Relaxed structures from a DFT study of Mn(MeCp)(CO)3 adsorbed on bare Cu(111)

They can include metastable forms and reference structures, such as a clean host or a free molecule. Learned potentials proposed many of the starting structures, and made any amorphous part.

A slab (C9Cu64H7MnO3), relaxed in r2SCAN+rVV10 with the first 32 atoms held:
84
Lattice="10.07 0 0 -5.035 8.7209 0 0 0 27" pbc="T T F"
Cu 0 1.454 5
Cu 2.518 1.454 5
Cu 5.035 1.454 5
Cu 7.553 1.454 5
Cu -1.259 3.634 5
Cu 1.259 3.634 5
Cu 3.776 3.634 5
Cu 6.294 3.634 5
Cu -2.518 5.814 5
Cu 0 5.814 5
Cu 2.518 5.814 5
Cu 5.035 5.814 5
Cu -3.776 7.994 5
Cu -1.259 7.994 5
Cu 1.259 7.994 5
Cu 3.776 7.994 5
Cu 1.259 0.727 7.056
Cu 3.776 0.727 7.056
Cu 6.294 0.727 7.056
Cu 8.811 0.727 7.056
Cu 0 2.907 7.056
Cu 2.518 2.907 7.056
Cu 5.035 2.907 7.056
Cu 7.553 2.907 7.056
Cu -1.259 5.087 7.056
Cu 1.259 5.087 7.056
Cu 3.776 5.087 7.056
Cu 6.294 5.087 7.056
Cu -2.518 7.267 7.056
Cu 0 7.267 7.056
Cu 2.518 7.267 7.056
Cu 5.035 7.267 7.056
Cu 2.478 0.022 9.099
Cu 4.999 0.023 9.092
Cu 7.514 0.023 9.092
Cu 10.033 0.022 9.099
Cu 1.221 2.203 9.096
Cu 3.74 2.202 9.096
Cu 6.257 2.2 9.093
Cu 8.773 2.2 9.092
Cu -0.036 4.381 9.094
Cu 2.479 4.382 9.097
Cu 4.997 4.382 9.097
Cu 7.515 4.386 9.102
Cu -1.299 6.56 9.101
Cu 1.223 6.564 9.092
Cu 3.739 6.562 9.097
Cu 6.259 6.564 9.116
Cu -0.051 1.488 11.127
Cu 2.471 1.491 11.123
Cu 4.988 1.481 11.131
Cu 7.505 1.482 11.128
Cu -1.3 3.656 11.12
Cu 1.211 3.662 11.133
Cu 3.726 3.66 11.129
Cu 6.244 3.652 11.117
Cu -0.037 5.838 11.118
Cu 2.466 5.84 11.127
Cu 4.978 5.834 11.128
Cu -3.828 8.039 11.139
Cu -1.298 8.029 11.109
Cu 1.21 8.022 11.125
Cu 3.722 8.025 11.117
Cu -2.56 5.837 11.151
H 3.406 7.663 13.536
H -2.257 4.881 13.837
H -1.46 7.452 13.767
C -2.897 5.747 13.924
C -2.477 7.105 13.892
C -3.626 7.929 14.105
H 1.4 0.287 14.154
C 5.761 5.733 14.169
H 5.144 4.852 14.267
C 5.311 7.078 14.288
C 3.907 7.524 14.505
H 3.866 8.476 15.035
H 3.334 6.785 15.066
Mn -3.282 6.663 15.815
C -1.938 7.528 16.596
C -2.93 5.16 16.699
C 5.634 7.208 17.057
O -1.057 8.1 17.063
O 7.368 4.168 17.232
O 4.864 7.569 17.829

A slab (C9Cu64H7MnO3), relaxed in r2SCAN+rVV10 with the first 32 atoms held:
84
Lattice="10.07 0 0 -5.035 8.7209 0 0 0 27" pbc="T T F"
Cu 0 1.454 5
Cu 2.518 1.454 5
Cu 5.035 1.454 5
Cu 7.553 1.454 5
Cu -1.259 3.634 5
Cu 1.259 3.634 5
Cu 3.776 3.634 5
Cu 6.294 3.634 5
Cu -2.518 5.814 5
Cu 0 5.814 5
Cu 2.518 5.814 5
Cu 5.035 5.814 5
Cu -3.776 7.994 5
Cu -1.259 7.994 5
Cu 1.259 7.994 5
Cu 3.776 7.994 5
Cu 1.259 0.727 7.056
Cu 3.776 0.727 7.056
Cu 6.294 0.727 7.056
Cu 8.811 0.727 7.056
Cu 0 2.907 7.056
Cu 2.518 2.907 7.056
Cu 5.035 2.907 7.056
Cu 7.553 2.907 7.056
Cu -1.259 5.087 7.056
Cu 1.259 5.087 7.056
Cu 3.776 5.087 7.056
Cu 6.294 5.087 7.056
Cu -2.518 7.267 7.056
Cu 0 7.267 7.056
Cu 2.518 7.267 7.056
Cu 5.035 7.267 7.056
Cu 2.481 0.022 9.094
Cu 4.997 0.023 9.094
Cu 7.518 0.022 9.102
Cu 10.031 0.022 9.103
Cu 1.223 2.202 9.093
Cu 3.739 2.199 9.092
Cu 6.255 2.202 9.095
Cu 8.774 2.202 9.097
Cu -0.038 4.386 9.104
Cu 2.479 4.384 9.092
Cu 4.999 4.383 9.089
Cu 7.516 4.383 9.096
Cu -1.293 6.562 9.104
Cu 1.219 6.561 9.104
Cu 3.738 6.567 9.101
Cu 6.258 6.564 9.092
Cu -0.042 1.488 11.123
Cu 2.472 1.482 11.129
Cu 4.987 1.483 11.128
Cu 7.502 1.489 11.125
Cu -1.309 3.66 11.127
Cu 1.216 3.657 11.123
Cu 3.73 3.659 11.107
Cu 6.246 3.662 11.125
Cu -2.568 5.842 11.124
Cu 2.475 5.839 11.126
Cu 4.993 5.841 11.115
Cu -3.817 8.023 11.123
Cu -1.307 8.027 11.128
Cu 1.207 8.027 11.118
Cu 3.731 8.025 11.146
Cu -0.048 5.842 11.151
H 3.966 4.083 13.483
H 5.84 6.115 13.8
O 3.647 8.252 13.906
O 0.104 5.734 13.96
C 3.844 4.288 14.54
C 1.131 5.81 14.486
C 3.235 7.323 14.459
C 5.936 5.8 14.843
H 6.786 5.113 14.893
H 2.023 3.114 15.071
C 4.7 5.118 15.321
C 2.823 3.768 15.383
Mn 2.675 5.902 15.351
H 6.171 6.676 15.448
C 4.189 5.115 16.647
C 1.95 6.909 16.618
C 3.032 4.276 16.688
H 4.609 5.657 17.481
O 1.494 7.547 17.462
H 2.423 4.075 17.555

A slab (C9Cu64H7MnO3), relaxed in r2SCAN+rVV10 with the first 32 atoms held:
84
Lattice="10.07 0 0 -5.035 8.7209 0 0 0 27" pbc="T T F"
Cu 0 1.454 5
Cu 2.518 1.454 5
Cu 5.035 1.454 5
Cu 7.553 1.454 5
Cu -1.259 3.634 5
Cu 1.259 3.634 5
Cu 3.776 3.634 5
Cu 6.294 3.634 5
Cu -2.518 5.814 5
Cu 0 5.814 5
Cu 2.518 5.814 5
Cu 5.035 5.814 5
Cu -3.776 7.994 5
Cu -1.259 7.994 5
Cu 1.259 7.994 5
Cu 3.776 7.994 5
Cu 1.259 0.727 7.056
Cu 3.776 0.727 7.056
Cu 6.294 0.727 7.056
Cu 8.811 0.727 7.056
Cu 0 2.907 7.056
Cu 2.518 2.907 7.056
Cu 5.035 2.907 7.056
Cu 7.553 2.907 7.056
Cu -1.259 5.087 7.056
Cu 1.259 5.087 7.056
Cu 3.776 5.087 7.056
Cu 6.294 5.087 7.056
Cu -2.518 7.267 7.056
Cu 0 7.267 7.056
Cu 2.518 7.267 7.056
Cu 5.035 7.267 7.056
Cu 2.484 0.018 9.086
Cu 5.008 0.028 9.133
Cu 7.495 0.02 9.123
Cu 10.032 0.022 9.086
Cu 1.223 2.203 9.076
Cu 3.755 2.192 9.122
Cu 6.247 2.19 9.117
Cu 8.764 2.197 9.093
Cu -0.036 4.387 9.083
Cu 2.48 4.379 9.095
Cu 4.996 4.378 9.095
Cu 7.518 4.383 9.084
Cu -1.295 6.566 9.093
Cu 1.216 6.586 9.118
Cu 3.74 6.563 9.083
Cu 6.258 6.562 9.092
Cu -0.046 1.482 11.105
Cu 2.436 1.466 11.094
Cu 7.516 1.489 11.139
Cu -1.307 3.668 11.111
Cu 1.195 3.656 11.099
Cu 3.719 3.684 11.127
Cu 6.265 3.688 11.098
Cu -2.577 5.842 11.132
Cu -0.071 5.829 11.103
Cu 2.484 5.841 11.095
Cu 4.992 5.849 11.12
Cu -3.834 8.018 11.131
Cu -1.343 8.01 11.112
Cu 3.743 8.016 11.104
Cu 4.993 1.488 11.251
Cu 1.2 8.036 11.288
C 4.6 1.945 13.132
C 0.899 7.492 13.185
H 8.51 1.671 13.366
O 3.924 2.836 13.519
O 0.965 6.399 13.62
H 3.852 7.59 13.572
Mn 5.731 0.573 13.798
C 7.763 1.411 14.107
H 6.593 3.292 14.295
C -0.838 8.652 14.393
C 6.768 2.277 14.621
C 3.577 7.739 14.624
C 7.675 0.16 14.784
O -1.811 8.252 14.861
H 3.153 6.809 15.001
H 4.502 7.95 15.166
C 6.037 1.571 15.613
C 6.594 0.258 15.703
H 5.207 1.956 16.185
H 1.227 8.189 16.36

A slab (C9Cu64H7MnO3), relaxed in r2SCAN+rVV10 with the first 32 atoms held:
84
Lattice="10.07 0 0 -5.035 8.7209 0 0 0 27" pbc="T T F"
Cu 0 1.454 5
Cu 2.518 1.454 5
Cu 5.035 1.454 5
Cu 7.553 1.454 5
Cu -1.259 3.634 5
Cu 1.259 3.634 5
Cu 3.776 3.634 5
Cu 6.294 3.634 5
Cu -2.518 5.814 5
Cu 0 5.814 5
Cu 2.518 5.814 5
Cu 5.035 5.814 5
Cu -3.776 7.994 5
Cu -1.259 7.994 5
Cu 1.259 7.994 5
Cu 3.776 7.994 5
Cu 1.259 0.727 7.056
Cu 3.776 0.727 7.056
Cu 6.294 0.727 7.056
Cu 8.811 0.727 7.056
Cu 0 2.907 7.056
Cu 2.518 2.907 7.056
Cu 5.035 2.907 7.056
Cu 7.553 2.907 7.056
Cu -1.259 5.087 7.056
Cu 1.259 5.087 7.056
Cu 3.776 5.087 7.056
Cu 6.294 5.087 7.056
Cu -2.518 7.267 7.056
Cu 0 7.267 7.056
Cu 2.518 7.267 7.056
Cu 5.035 7.267 7.056
Cu 2.48 0.022 9.097
Cu 4.999 0.02 9.106
Cu 7.512 0.02 9.102
Cu 10.034 0.024 9.091
Cu 1.22 2.2 9.093
Cu 3.737 2.202 9.094
Cu 6.257 2.202 9.094
Cu 8.777 2.201 9.093
Cu -0.037 4.382 9.098
Cu 2.48 4.38 9.093
Cu 4.997 4.382 9.097
Cu 7.515 4.381 9.097
Cu -1.294 6.564 9.106
Cu 1.218 6.565 9.107
Cu 3.74 6.563 9.091
Cu 6.256 6.563 9.094
Cu -0.046 1.481 11.13
Cu 2.467 1.485 11.126
Cu 4.986 1.494 11.116
Cu 7.509 1.487 11.118
Cu -1.308 3.656 11.127
Cu 1.214 3.655 11.123
Cu 3.728 3.661 11.133
Cu 6.245 3.661 11.13
Cu -2.573 5.838 11.119
Cu -0.05 5.827 11.136
Cu 2.481 5.834 11.111
Cu 4.987 5.841 11.127
Cu -3.827 8.024 11.125
Cu -1.317 8.028 11.13
Cu 1.215 8.026 11.149
Cu 3.738 8.023 11.117
H -2.847 5.996 13.527
H 6.313 0.456 13.827
H 2.313 6.692 13.795
C 1.268 6.943 13.909
C 0.723 8.256 13.921
C 0.199 6.018 14.125
H 3.651 0.24 14.237
H 0.291 4.943 14.186
C -0.687 8.141 14.154
C -1.01 6.76 14.287
C -2.368 6.189 14.499
H -2.326 5.242 15.037
H -3.011 6.877 15.048
Mn 0.407 7.331 15.82
C 1.802 6.578 16.627
C 5.676 0.149 16.681
O 2.718 6.078 17.11
C -0.717 6.726 17.061
O 5.824 1.164 17.2
O -1.468 6.323 17.832

A slab (C9Cu64H7MnO3), relaxed in rev-vdW-DF2 with the first 32 atoms held:
84
Lattice="10.204 0 0 -5.102 8.8369 0 0 0 27.3591" pbc="T T F"
Cu 0 1.473 5.066
Cu 2.551 1.473 5.066
Cu 5.102 1.473 5.066
Cu 7.653 1.473 5.066
Cu -1.276 3.682 5.066
Cu 1.276 3.682 5.066
Cu 3.826 3.682 5.066
Cu 6.378 3.682 5.066
Cu -2.551 5.891 5.066
Cu 0 5.891 5.066
Cu 2.551 5.891 5.066
Cu 5.102 5.891 5.066
Cu -3.826 8.1 5.066
Cu -1.276 8.1 5.066
Cu 1.276 8.1 5.066
Cu 3.826 8.1 5.066
Cu 1.276 0.737 7.15
Cu 3.826 0.737 7.15
Cu 6.378 0.737 7.15
Cu 8.928 0.737 7.15
Cu 0 2.946 7.15
Cu 2.551 2.946 7.15
Cu 5.102 2.946 7.15
Cu 7.653 2.946 7.15
Cu -1.276 5.155 7.15
Cu 1.276 5.155 7.15
Cu 3.826 5.155 7.15
Cu 6.378 5.155 7.15
Cu -2.551 7.364 7.15
Cu 0 7.364 7.15
Cu 2.552 7.364 7.15
Cu 5.102 7.364 7.15
Cu 2.517 0.019 9.215
Cu 5.068 0.019 9.215
Cu 7.621 0.019 9.219
Cu 10.169 0.019 9.22
Cu 1.242 2.228 9.214
Cu 3.792 2.225 9.211
Cu 6.343 2.227 9.215
Cu 8.895 2.228 9.217
Cu -0.035 4.439 9.22
Cu 2.516 4.438 9.211
Cu 5.07 4.438 9.209
Cu 7.62 4.438 9.216
Cu -1.308 6.647 9.219
Cu 1.24 6.646 9.22
Cu 3.792 6.649 9.218
Cu 6.345 6.649 9.212
Cu -0.039 1.499 11.277
Cu 2.51 1.497 11.278
Cu 5.06 1.497 11.278
Cu 7.61 1.499 11.278
Cu -1.318 3.704 11.277
Cu 1.236 3.703 11.271
Cu 3.787 3.703 11.256
Cu 6.336 3.705 11.274
Cu -2.595 5.915 11.272
Cu -0.042 5.915 11.287
Cu 2.512 5.912 11.274
Cu 5.063 5.912 11.266
Cu -3.865 8.124 11.276
Cu -1.318 8.127 11.277
Cu 1.232 8.126 11.271
Cu 3.786 8.124 11.287
H 3.451 3.885 13.754
H 5.593 5.681 13.95
O -0.076 5.921 14.332
O 3.642 8.139 14.332
C 3.435 4.089 14.825
C 0.955 5.892 14.871
C 3.174 7.221 14.873
H 6.487 4.568 15.001
C 5.712 5.353 14.995
H 1.53 3.103 15.488
C 4.434 4.812 15.55
H 6.085 6.202 15.584
C 2.423 3.671 15.742
Mn 2.511 5.81 15.73
C 4.021 4.847 16.916
C 2.781 4.137 17.035
C 1.897 6.835 17.05
H 4.563 5.329 17.726
O 1.51 7.486 17.931
H 2.215 3.99 17.95

A slab (C9Cu64H7MnO3), relaxed in vdW-DF2 with the first 32 atoms held:
84
Lattice="10.6168 0 0 -5.3084 9.1944 0 0 0 28.4661" pbc="T T F"
Cu 0 1.533 5.271
Cu 2.655 1.533 5.271
Cu 5.308 1.533 5.271
Cu 7.963 1.533 5.271
Cu -1.327 3.831 5.271
Cu 1.327 3.831 5.271
Cu 3.981 3.831 5.271
Cu 6.636 3.831 5.271
Cu -2.655 6.13 5.271
Cu 0 6.13 5.271
Cu 2.655 6.13 5.271
Cu 5.308 6.13 5.271
Cu -3.981 8.428 5.271
Cu -1.327 8.428 5.271
Cu 1.327 8.428 5.271
Cu 3.981 8.428 5.271
Cu 1.327 0.766 7.439
Cu 3.981 0.766 7.439
Cu 6.636 0.766 7.439
Cu 9.289 0.766 7.439
Cu 0 3.065 7.439
Cu 2.655 3.065 7.439
Cu 5.308 3.065 7.439
Cu 7.963 3.065 7.439
Cu -1.327 5.363 7.439
Cu 1.327 5.363 7.439
Cu 3.981 5.363 7.439
Cu 6.636 5.363 7.439
Cu -2.655 7.662 7.439
Cu 0 7.662 7.439
Cu 2.655 7.662 7.439
Cu 5.308 7.662 7.439
Cu 2.629 0.013 9.588
Cu 5.283 0.014 9.587
Cu 7.94 0.014 9.59
Cu 10.592 0.014 9.591
Cu 1.303 2.31 9.586
Cu 3.957 2.308 9.584
Cu 6.611 2.311 9.588
Cu 9.266 2.311 9.59
Cu -0.026 4.611 9.591
Cu 2.629 4.61 9.581
Cu 5.287 4.61 9.581
Cu 7.939 4.61 9.588
Cu -1.351 6.91 9.591
Cu 1.3 6.909 9.589
Cu 3.957 6.912 9.586
Cu 6.613 6.911 9.584
Cu -0.023 1.547 11.745
Cu 2.629 1.546 11.746
Cu 5.283 1.546 11.746
Cu 7.936 1.548 11.744
Cu -1.353 3.843 11.744
Cu 1.303 3.841 11.735
Cu 3.958 3.841 11.722
Cu 6.61 3.843 11.74
Cu -2.682 6.143 11.737
Cu -0.026 6.143 11.747
Cu 2.63 6.141 11.731
Cu 5.284 6.142 11.73
Cu -4.005 8.441 11.743
Cu -1.354 8.445 11.744
Cu 1.299 8.443 11.735
Cu 3.957 8.441 11.746
H 3.446 4.225 14.399
H 5.533 6.122 14.541
O -0.163 6.149 14.942
O 3.523 8.586 15.016
C 3.452 4.428 15.459
H 6.492 5.015 15.522
C 0.854 6.181 15.506
C 5.702 5.773 15.563
C 3.073 7.657 15.552
H 1.623 3.356 16.188
C 4.451 5.181 16.158
H 6.071 6.612 16.155
C 2.49 3.958 16.411
Mn 2.441 6.173 16.402
C 4.081 5.196 17.539
C 2.874 4.431 17.695
C 1.768 7.14 17.795
H 4.632 5.68 18.33
H 2.355 4.25 18.622
O 1.359 7.729 18.709

The free adsorbate (C9H7MnO3), relaxed in rev-vdW-DF2:
20
C9H7MnO3
Mn -0.261 -0.732 -0.509
C 1.421 0.528 -0.07
C 0.328 0.923 0.759
C 0.331 0.99 2.253
C -0.741 1.321 -0.102
C -0.301 1.184 -1.457
C 1.032 0.696 -1.439
H 2.384 0.168 0.283
H 0.681 1.981 2.58
H -0.675 0.837 2.666
H 0.999 0.235 2.688
H -1.717 1.673 0.222
H -0.888 1.402 -2.345
H 1.645 0.475 -2.309
C -0.654 -1.681 0.945
O -0.9 -2.27 1.915
C -1.782 -1.206 -1.305
O -2.78 -1.482 -1.829
C 0.634 -2.09 -1.234
O 1.244 -2.955 -1.711

The free adsorbate (C9H7MnO3), relaxed in vdW-DF2:
20
C9H7MnO3
Mn -0.282 -0.793 -0.517
C 1.43 0.548 -0.064
C 0.335 0.947 0.765
C 0.34 1.023 2.27
C -0.735 1.341 -0.098
C -0.29 1.211 -1.457
C 1.043 0.722 -1.436
H 2.389 0.201 0.286
H 0.693 2.007 2.591
H -0.661 0.879 2.68
H 1 0.272 2.706
H -1.701 1.698 0.222
H -0.87 1.437 -2.337
H 1.655 0.512 -2.298
C -0.677 -1.754 0.981
O -0.914 -2.326 1.964
C -1.843 -1.252 -1.343
O -2.844 -1.499 -1.877
C 0.652 -2.166 -1.274
O 1.281 -3.01 -1.764
